Relaxed structures from a DFT study of the Σ57 (227)[1-10] symmetric tilt grain boundary in CsCl-type RhAl

They can include metastable forms and reference structures, such as a clean host or a free molecule. Learned potentials proposed many of the starting structures, and made any amorphous part.

One form of the boundary (66 Al and 66 Rh atoms), relaxed in r2SCAN:
132
Lattice="4.2123 0 0 -2.1061 15.9011 0 0 0 26.937" pbc="T T T"
Rh 1.053 10.505 0.085
Al -1.053 14.939 0.29
Rh 3.159 3.442 0.492
Al 1.053 7.944 0.672
Rh -1.053 12.449 0.865
Al 3.159 0.96 1.094
Rh 1.053 5.398 1.234
Al -1.053 9.924 1.455
Rh 1.053 14.377 1.713
Al 1.053 2.873 1.866
Rh 3.159 7.359 2.022
Al 1.053 11.9 2.287
Rh 1.053 0.404 2.467
Al 3.159 4.825 2.66
Rh 1.053 9.335 2.786
Al -1.053 13.806 3.122
Rh 3.159 2.322 3.292
Al 1.053 6.757 3.389
Rh -1.053 11.303 3.569
Rh 1.053 4.241 3.987
Al 1.053 15.725 3.963
Al -1.053 8.691 4.158
Rh 1.053 13.234 4.522
Al 1.053 1.799 4.758
Rh 3.159 6.207 4.757
Al 1.053 10.77 4.945
Rh -1.053 15.155 5.284
Rh 1.053 8.12 5.494
Al 3.159 3.631 5.555
Al -1.053 12.705 5.959
Rh 3.159 1.193 6.061
Al 1.053 5.58 6.093
Rh -1.053 10.111 6.114
Al 1.053 0.637 7.403
Rh 3.159 5.223 7.418
Al 3.159 7.689 7.388
Al 1.053 9.584 7.401
Rh 1.053 12.059 7.393
Al 1.053 14.611 7.782
Rh 1.053 3.119 7.858
Al 1.053 5.671 8.729
Rh -1.053 10.123 8.695
Rh 3.159 1.152 8.8
Al -1.053 12.678 8.841
Al 3.159 3.637 9.301
Rh 1.053 8.146 9.32
Rh -1.053 15.134 9.52
Al 1.053 10.777 9.864
Al 1.053 1.778 10.097
Rh 3.159 6.236 10.072
Rh 1.053 13.253 10.269
Al -1.053 8.709 10.658
Rh 1.053 4.246 10.798
Al 1.053 15.733 10.913
Rh -1.053 11.327 11.242
Al 1.053 6.778 11.427
Rh 3.159 2.323 11.56
Al -1.053 13.814 11.709
Rh 1.053 9.348 12.015
Al 3.159 4.828 12.148
Rh 1.053 0.402 12.369
Al 1.053 11.904 12.538
Rh 3.159 7.373 12.8
Al 1.053 2.879 12.961
Rh 1.053 14.376 13.117
Al -1.053 9.931 13.356
Rh 1.053 5.396 13.554
Al 3.159 0.962 13.759
Rh -1.053 12.459 13.96
Al 1.053 7.957 14.141
Rh 3.159 3.452 14.334
Al -1.053 14.941 14.562
Rh 1.053 10.503 14.703
Al 3.159 5.977 14.923
Rh 1.053 1.524 15.182
Al 1.053 13.028 15.334
Rh -1.053 8.542 15.49
Al 1.053 4.001 15.755
Rh 1.053 15.497 15.936
Al -1.053 11.076 16.129
Rh 1.053 6.566 16.254
Al 3.159 2.095 16.591
Rh -1.053 13.579 16.76
Al 1.053 9.144 16.857
Rh 3.159 4.598 17.038
Al 1.053 0.176 17.432
Rh 1.053 11.66 17.456
Al 3.159 7.21 17.626
Rh 1.053 2.667 17.991
Rh -1.053 9.694 18.226
Al 1.053 14.102 18.227
Al 1.053 5.131 18.413
Rh 3.159 0.746 18.753
Rh 1.053 7.781 18.962
Al -1.053 12.27 19.024
Al 3.159 3.196 19.428
Rh -1.053 14.709 19.53
Rh 3.159 5.79 19.583
Al 1.053 10.321 19.562
Rh 1.053 3.842 20.862
Al 1.053 6.317 20.87
Al -1.053 8.212 20.857
Rh -1.053 10.678 20.886
Al 1.053 15.264 20.872
Al 1.053 1.29 21.25
Rh 1.053 12.782 21.327
Rh 3.159 5.778 22.164
Al 1.053 10.23 22.197
Al 3.159 3.223 22.31
Rh -1.053 14.749 22.269
Rh 1.053 7.755 22.789
Al -1.053 12.264 22.77
Rh 3.159 0.767 22.988
Al 1.053 5.124 23.332
Rh -1.053 9.665 23.541
Al 1.053 14.124 23.566
Rh 1.053 2.648 23.738
Al 3.159 7.192 24.127
Rh 1.053 11.655 24.266
Al 1.053 0.168 24.381
Rh 3.159 4.574 24.711
Al 1.053 9.123 24.896
Rh -1.053 13.578 25.029
Al 3.159 2.087 25.177
Rh 1.053 6.553 25.483
Al -1.053 11.073 25.616
Rh 1.053 15.5 25.837
Al 1.053 3.997 26.006
Rh -1.053 8.528 26.268
Al 1.053 13.022 26.43
Rh 1.053 1.525 26.586
Al 3.159 5.97 26.825

One form of the boundary (68 Al and 68 Rh atoms), relaxed in r2SCAN:
136
Lattice="4.2123 0 0 -2.1061 15.9011 0 0 0 27.6945" pbc="T T T"
Rh 1.053 6.007 0.148
Al -1.053 10.445 0.228
Rh 1.053 14.907 0.48
Al 1.053 3.489 0.79
Rh 3.159 7.935 0.898
Al 1.053 12.39 1.009
Rh 1.053 0.967 1.321
Al 3.159 5.436 1.57
Rh 1.053 9.88 1.613
Al -1.053 14.345 1.837
Rh 3.159 2.921 2.17
Al 1.053 7.359 2.302
Rh -1.053 11.817 2.383
Al 3.159 0.422 2.707
Rh 1.053 4.866 2.94
Al -1.053 9.3 3.059
Rh 1.053 13.77 3.171
Al 1.053 2.345 3.571
Rh 3.159 6.8 3.72
Al 1.053 11.223 3.774
Rh -1.053 15.732 3.99
Al 3.159 4.271 4.404
Rh 1.053 8.717 4.401
Al -1.053 13.141 4.548
Rh 3.159 1.774 4.957
Al 1.053 6.273 5.188
Rh -1.053 10.671 5.15
Al 1.053 15.199 5.352
Rh 1.053 3.691 5.747
Rh 1.053 12.577 5.886
Al -1.053 8.106 5.981
Al 1.053 1.227 6.376
Rh 3.159 5.654 6.461
Al 1.053 10.06 6.501
Rh -1.053 14.546 6.531
Rh 3.159 0.598 7.811
Al 1.053 5.142 7.809
Rh -1.053 9.72 7.828
Al -1.053 12.168 7.833
Al 1.053 14.027 7.817
Al 3.159 3.188 8.058
Rh 1.053 7.628 8.235
Al 1.053 10.175 9.137
Rh -1.053 14.574 9.111
Al 1.053 1.23 9.246
Rh 3.159 5.644 9.189
Al -1.053 8.129 9.697
Rh 1.053 12.629 9.771
Rh 1.053 3.696 9.875
Al 1.053 15.226 10.288
Al 1.053 6.273 10.468
Rh -1.053 10.725 10.496
Rh 3.159 1.808 10.658
Al -1.053 13.185 11.108
Rh 1.053 8.744 11.197
Al 3.159 4.296 11.263
Rh -1.053 15.77 11.652
Rh 3.159 6.82 11.939
Al 1.053 11.261 11.869
Al 1.053 2.367 12.072
Rh 1.053 13.806 12.479
Al -1.053 9.323 12.566
Rh 1.053 4.879 12.691
Al 3.159 0.445 12.945
Al 1.053 7.386 13.325
Rh -1.053 11.844 13.264
Rh 3.159 2.939 13.474
Al -1.053 14.372 13.816
Rh 1.053 9.894 13.995
Al 3.159 5.456 14.076
Rh 1.053 0.994 14.327
Al 1.053 12.413 14.637
Rh -1.053 7.966 14.745
Al 1.053 3.511 14.856
Rh 1.053 14.934 15.169
Al -1.053 10.465 15.417
Rh 1.053 6.021 15.46
Al 3.159 1.556 15.684
Rh -1.053 12.98 16.017
Al 1.053 8.542 16.149
Rh 3.159 4.084 16.23
Al -1.053 15.479 16.554
Rh 1.053 11.035 16.787
Al 3.159 6.601 16.906
Rh 1.053 2.131 17.018
Al 1.053 13.556 17.418
Al 1.053 4.678 17.621
Rh -1.053 9.101 17.568
Rh 3.159 0.169 17.837
Rh 1.053 7.184 18.249
Al -1.053 11.63 18.251
Al 3.159 2.76 18.396
Rh -1.053 14.127 18.805
Rh 3.159 5.23 18.998
Al 1.053 9.628 19.035
Al 1.053 0.702 19.199
Rh 1.053 12.21 19.595
Rh 1.053 3.324 19.733
Al 3.159 7.795 19.828
Al 1.053 14.674 20.223
Al 1.053 5.841 20.348
Rh -1.053 10.247 20.308
Rh 3.159 1.356 20.378
Al 1.053 1.874 21.664
Al 3.159 3.733 21.681
Rh 3.159 6.181 21.675
Al 1.053 10.759 21.656
Rh -1.053 15.303 21.658
Al -1.053 12.713 21.905
Rh 1.053 8.273 22.082
Rh 3.159 1.327 22.958
Al 1.053 5.726 22.984
Rh -1.053 10.257 23.036
Al 1.053 14.672 23.094
Al 3.159 7.773 23.544
Rh 1.053 3.272 23.618
Rh 1.053 12.205 23.723
Al 1.053 0.675 24.135
Rh 3.159 5.176 24.343
Al 1.053 9.628 24.315
Rh -1.053 14.093 24.506
Al 3.159 2.716 24.956
Rh 1.053 7.157 25.045
Al -1.053 11.605 25.11
Rh 3.159 0.131 25.499
Al 1.053 4.64 25.717
Rh -1.053 9.081 25.786
Al 1.053 13.534 25.919
Rh 1.053 2.095 26.326
Al 3.159 6.578 26.414
Rh 1.053 11.022 26.538
Al -1.053 15.456 26.793
Rh 3.159 4.057 27.112
Al 1.053 8.515 27.173
Rh -1.053 12.962 27.321
Al 3.159 1.53 27.664

One form of the boundary (66 Al and 66 Rh atoms), relaxed in r2SCAN:
132
Lattice="4.2123 0 0 -2.1061 15.9011 0 0 0 26.8758" pbc="T T T"
Rh 1.053 6.1 0.159
Al -1.053 10.581 0.38
Rh 1.053 15.018 0.441
Al 1.053 3.562 0.711
Rh -1.053 8.031 0.938
Al 1.053 12.5 1.12
Rh 1.053 1.053 1.226
Al 3.159 5.511 1.513
Rh 1.053 10 1.762
Al -1.053 14.396 1.89
Rh 3.159 2.985 2.08
Al 1.053 7.494 2.379
Al 3.159 0.508 2.631
Rh -1.053 11.904 2.589
Rh 1.053 4.934 2.871
Al -1.053 9.358 3.072
Rh 1.053 13.923 3.186
Al 1.053 2.379 3.456
Rh 3.159 6.861 3.675
Rh -1.053 15.821 3.949
Al 1.053 11.596 3.957
Al 3.159 4.293 4.249
Rh 1.053 8.966 4.55
Rh 3.159 1.84 4.875
Al 1.053 6.318 5.109
Al 1.053 15.287 5.217
Al -1.053 10.767 5.312
Rh 1.053 3.675 5.614
Rh -1.053 13.372 5.553
Al -1.053 7.949 5.902
Al 1.053 1.134 6.2
Rh 3.159 5.556 6.312
Rh 1.053 11.353 6.507
Al 1.053 13.736 7.135
Rh 3.159 0.514 7.546
Rh -1.053 9.624 7.485
Al 3.159 3.08 7.577
Al 1.053 5.029 7.633
Rh 1.053 7.492 7.679
Al -1.053 12.065 7.823
Rh -1.053 14.506 8.396
Al 1.053 9.974 8.682
Al 1.053 1.164 8.928
Rh 3.159 5.56 8.959
Al -1.053 8.02 9.35
Rh 1.053 12.521 9.278
Rh 1.053 3.609 9.617
Al 1.053 15.094 9.733
Rh -1.053 10.623 10.116
Al 1.053 6.184 10.197
Rh 3.159 1.71 10.307
Al -1.053 13.144 10.571
Rh 1.053 8.641 10.834
Al 3.159 4.182 10.987
Rh -1.053 15.652 11.129
Al 1.053 11.162 11.434
Rh 3.159 6.719 11.638
Al 1.053 2.263 11.737
Rh 1.053 13.707 11.954
Al -1.053 9.221 12.193
Rh 1.053 4.782 12.42
Al 3.159 0.344 12.488
Rh -1.053 11.768 12.802
Al 1.053 7.272 13.013
Rh 3.159 2.829 13.141
Al -1.053 14.286 13.314
Rh 1.053 9.801 13.597
Al 3.159 5.32 13.818
Rh 1.053 0.883 13.879
Al 1.053 12.339 14.149
Rh 3.159 7.87 14.376
Al 1.053 3.401 14.558
Rh 1.053 14.848 14.663
Al -1.053 10.39 14.951
Rh 1.053 5.901 15.2
Al 3.159 1.505 15.328
Rh -1.053 12.916 15.518
Al 1.053 8.407 15.817
Rh 3.159 3.997 16.027
Al -1.053 15.393 16.069
Rh 1.053 10.968 16.309
Al 3.159 6.543 16.51
Rh 1.053 1.978 16.624
Al 1.053 13.522 16.894
Rh -1.053 9.04 17.113
Rh 3.159 0.08 17.387
Al 1.053 4.305 17.395
Al -1.053 11.608 17.687
Rh 1.053 6.935 17.988
Rh -1.053 14.061 18.312
Al 1.053 9.583 18.547
Al 1.053 0.614 18.655
Al 3.159 5.134 18.75
Rh 3.159 2.529 18.991
Rh 1.053 12.226 19.052
Al -1.053 7.952 19.34
Al 1.053 14.767 19.638
Rh -1.053 10.345 19.75
Rh 1.053 4.548 19.945
Al 1.053 2.165 20.573
Rh 3.159 6.277 20.922
Al -1.053 12.821 21.015
Rh -1.053 15.387 20.983
Rh 1.053 8.409 21.117
Al 1.053 10.872 21.071
Al 3.159 3.836 21.26
Rh 3.159 1.396 21.834
Al 1.053 5.927 22.12
Rh -1.053 10.341 22.397
Al 1.053 14.737 22.365
Rh 1.053 3.38 22.716
Al 3.159 7.881 22.788
Rh 1.053 12.292 23.055
Al 1.053 0.807 23.171
Rh 3.159 5.278 23.554
Al 1.053 9.717 23.634
Rh -1.053 14.191 23.745
Al 3.159 2.757 24.009
Rh 1.053 7.26 24.272
Al -1.053 11.719 24.425
Rh 3.159 0.249 24.567
Al 1.053 4.739 24.872
Rh -1.053 9.183 25.076
Al 1.053 13.638 25.175
Rh 1.053 2.194 25.391
Al 3.159 6.68 25.631
Rh 1.053 11.119 25.858
Al -1.053 15.557 25.926
Rh 3.159 4.133 26.24
Al 1.053 8.629 26.451
Rh -1.053 13.072 26.579
Al 3.159 1.615 26.752

The cleaved cell (68 Al and 68 Rh atoms), relaxed in r2SCAN:
136
Lattice="4.2123 0 0 -2.1061 15.9011 0 0 0 40.6945" pbc="T T F"
Al 1.053 14.174 6.992
Rh -1.053 9.672 7.218
Al 1.053 5.266 7.356
Rh 3.16 0.657 7.558
Al -1.053 12.054 7.646
Rh 1.053 7.619 7.896
Al 3.16 3.122 8.032
Rh -1.053 14.509 8.167
Al 1.053 10.157 8.341
Rh 3.16 5.593 8.54
Al 1.053 1.201 8.637
Rh 1.053 12.637 9.013
Al -1.053 8.151 9.115
Rh 1.053 3.71 9.361
Al 1.053 15.191 9.596
Rh -1.053 10.735 9.844
Al 1.053 6.287 9.955
Rh 3.16 1.803 10.199
Al -1.053 13.241 10.366
Rh 1.053 8.803 10.607
Al 3.16 4.327 10.724
Rh -1.053 15.746 10.954
Al 1.053 11.287 11.186
Rh 3.16 6.836 11.344
Al 1.053 2.357 11.523
Rh 1.053 13.795 11.783
Al -1.053 9.345 11.959
Rh 1.053 4.888 12.121
Al 3.16 0.404 12.34
Rh -1.053 11.86 12.583
Al 1.053 7.413 12.726
Rh 3.16 2.935 12.911
Al -1.053 14.361 13.151
Rh 1.053 9.918 13.367
Al 3.16 5.465 13.495
Rh 1.053 0.97 13.704
Al 1.053 12.414 13.98
Rh -1.053 7.98 14.137
Al 1.053 3.507 14.275
Rh 1.053 14.917 14.521
Al -1.053 10.48 14.78
Rh 1.053 6.031 14.859
Al 3.16 1.543 15.078
Rh -1.053 12.978 15.364
Al 1.053 8.558 15.532
Rh 3.16 4.085 15.637
Al -1.053 15.467 15.925
Rh 1.053 11.04 16.148
Al 3.16 6.609 16.303
Rh 1.053 2.12 16.407
Al 1.053 13.549 16.782
Al 1.053 4.68 17.02
Rh -1.053 9.112 16.95
Rh 3.16 0.158 17.207
Rh 1.053 7.193 17.635
Al -1.053 11.629 17.627
Al 3.16 2.756 17.79
Rh -1.053 14.125 18.161
Rh 3.16 5.232 18.391
Al 1.053 9.637 18.419
Al 1.053 0.689 18.581
Rh 1.053 12.2 18.948
Rh 1.053 3.32 19.124
Al 3.16 7.804 19.216
Al 1.053 14.652 19.603
Al 1.053 5.845 19.736
Rh -1.053 10.249 19.706
Rh 3.16 1.339 19.756
Al 1.053 1.859 21.046
Al 1.053 10.776 21.048
Rh -1.053 15.284 21.035
Al 3.16 3.732 21.066
Rh 3.16 6.191 21.061
Al -1.053 12.716 21.403
Rh 1.053 8.287 21.504
Rh 3.16 1.308 22.339
Al 1.053 5.732 22.372
Rh -1.053 10.261 22.443
Al 1.053 14.658 22.481
Al 3.16 7.774 22.943
Rh 1.053 3.268 22.99
Rh 1.053 12.197 23.144
Al 1.053 0.662 23.518
Rh 3.16 5.177 23.719
Al 1.053 9.637 23.729
Rh -1.053 14.082 23.903
Al 3.16 2.706 24.325
Rh 1.053 7.163 24.438
Al -1.053 11.596 24.536
Rh 3.16 0.112 24.884
Al 1.053 4.636 25.088
Rh -1.053 9.084 25.198
Al 1.053 13.521 25.335
Rh 1.053 2.077 25.7
Al 3.16 6.578 25.798
Rh 1.053 11.017 25.972
Al -1.053 15.439 26.192
Rh 3.16 4.05 26.461
Al 1.053 8.524 26.586
Rh -1.053 12.951 26.74
Al 3.16 1.506 27.037
Rh 1.053 6.014 27.208
Al -1.053 10.451 27.362
Rh 1.053 14.888 27.573
Al 1.053 3.476 27.837
Rh -1.053 7.949 27.985
Al 1.053 12.387 28.147
Rh 1.053 0.94 28.399
Al 3.16 5.426 28.61
Rh 1.053 9.883 28.761
Al -1.053 14.322 28.957
Rh 3.16 2.911 29.182
Al 1.053 7.376 29.383
Rh -1.053 11.817 29.539
Al 3.16 0.385 29.785
Rh 1.053 4.88 29.955
Al -1.053 9.324 30.179
Rh 1.053 13.772 30.293
Al 1.053 2.34 30.592
Rh 3.16 6.813 30.722
Al 1.053 11.283 30.937
Rh -1.053 15.698 31.084
Al 3.16 4.217 31.438
Rh 1.053 8.719 31.559
Al -1.053 13.155 31.786
Rh 3.16 1.703 31.937
Al 1.053 6.205 32.218
Rh -1.053 10.605 32.361
Al 1.053 15.158 32.548
Rh 1.053 3.643 32.661
Al -1.053 8.131 32.901
Rh 1.053 12.63 33.008
Al 1.053 1.201 33.253
Rh 3.16 5.738 33.34
Al 1.053 10.285 33.557
Rh -1.053 14.681 33.702

The cleaved cell (68 Al and 68 Rh atoms), relaxed in r2SCAN:
136
Lattice="4.2123 0 0 -2.1061 15.9011 0 0 0 40.6945" pbc="T T F"
Rh -1.053 9.688 6.459
Al 1.053 5.192 6.65
Al -1.053 12.109 6.927
Rh 1.053 7.651 7.113
Al 1.053 10.17 7.608
Rh -1.053 14.57 7.579
Rh 3.16 5.687 7.806
Al 1.053 1.212 8.049
Rh 1.053 12.61 8.234
Al -1.053 8.137 8.353
Rh 1.053 3.666 8.579
Al 1.053 15.166 8.679
Rh -1.053 10.7 9.088
Al 1.053 6.254 9.175
Rh 3.16 1.723 9.372
Al -1.053 13.221 9.607
Al 3.16 4.243 9.815
Rh 1.053 8.777 9.836
Rh -1.053 15.72 10.215
Al 1.053 11.286 10.386
Rh 3.16 6.816 10.591
Al 1.053 2.344 10.725
Rh 1.053 13.783 11.006
Al -1.053 9.312 11.185
Rh 1.053 4.863 11.329
Al 3.16 0.401 11.515
Rh -1.053 11.833 11.809
Al 1.053 7.385 11.941
Rh 3.16 2.927 12.125
Al -1.053 14.342 12.368
Rh 1.053 9.903 12.583
Al 3.16 5.433 12.69
Rh 1.053 0.956 12.916
Al 1.053 12.403 13.184
Rh -1.053 7.962 13.365
Al 1.053 3.493 13.475
Rh 1.053 14.907 13.737
Al -1.053 10.46 13.992
Rh 1.053 6.012 14.075
Al 3.16 1.534 14.272
Rh -1.053 12.962 14.58
Al 1.053 8.541 14.741
Rh 3.16 4.075 14.858
Al -1.053 15.456 15.13
Rh 1.053 11.028 15.363
Al 3.16 6.591 15.512
Rh 1.053 2.107 15.615
Al 1.053 13.541 15.986
Al 1.053 4.668 16.228
Rh -1.053 9.099 16.168
Rh 3.16 0.149 16.418
Al -1.053 11.618 16.835
Rh 1.053 7.181 16.851
Al 3.16 2.745 16.992
Rh -1.053 14.114 17.374
Rh 3.16 5.223 17.609
Al 1.053 9.629 17.628
Al 1.053 0.681 17.787
Rh 1.053 12.196 18.16
Rh 1.053 3.311 18.331
Al 3.16 7.796 18.423
Al 1.053 14.653 18.806
Al 1.053 5.833 18.949
Rh -1.053 10.241 18.913
Rh 3.16 1.336 18.964
Al 3.16 3.737 20.247
Rh -1.053 15.286 20.24
Al 1.053 1.859 20.253
Rh 3.16 6.196 20.274
Al 1.053 10.783 20.255
Al -1.053 12.72 20.57
Rh 1.053 8.299 20.694
Rh 3.16 1.317 21.546
Al 1.053 5.747 21.582
Rh -1.053 10.276 21.646
Al 1.053 14.666 21.685
Al 3.16 7.791 22.144
Rh 1.053 3.28 22.191
Rh 1.053 12.21 22.345
Al 1.053 0.674 22.724
Rh 3.16 5.19 22.929
Al 1.053 9.648 22.929
Rh -1.053 14.095 23.112
Al 3.16 2.722 23.525
Rh 1.053 7.18 23.641
Al -1.053 11.613 23.736
Rh 3.16 0.124 24.091
Al 1.053 4.652 24.292
Rh -1.053 9.104 24.4
Al 1.053 13.535 24.537
Rh 1.053 2.094 24.898
Al 3.16 6.596 24.998
Rh 1.053 11.034 25.174
Al -1.053 15.453 25.395
Rh 3.16 4.063 25.672
Al 1.053 8.538 25.787
Rh -1.053 12.966 25.95
Al 3.16 1.521 26.232
Rh 1.053 6.029 26.415
Al -1.053 10.47 26.564
Rh 1.053 14.898 26.784
Al 1.053 3.494 27.04
Rh -1.053 7.966 27.184
Al 1.053 12.4 27.352
Rh 1.053 0.959 27.593
Al 3.16 5.451 27.805
Rh 1.053 9.899 27.959
Al -1.053 14.337 28.176
Rh 3.16 2.92 28.387
Al 1.053 7.39 28.597
Rh -1.053 11.835 28.748
Al 3.16 0.384 28.962
Rh 1.053 4.889 29.175
Al -1.053 9.336 29.372
Rh 1.053 13.771 29.519
Al 1.053 2.352 29.799
Rh 3.16 6.834 29.935
Al 1.053 11.272 30.13
Rh -1.053 15.722 30.309
Al 3.16 4.308 30.564
Rh 1.053 8.732 30.765
Al -1.053 13.177 31.036
Rh 3.16 1.775 31.082
Al 1.053 6.225 31.514
Rh -1.053 10.616 31.543
Al 1.053 15.182 31.691
Rh 1.053 3.673 31.943
Al -1.053 8.124 32.107
Rh 1.053 12.641 32.261
Al 1.053 1.195 32.599
Rh 3.16 5.637 32.588
Al 1.053 10.296 32.766
Rh -1.053 14.608 33.078
Al 3.16 3.173 33.23
Rh 3.16 0.681 33.731
Al 1.053 14.108 34.236
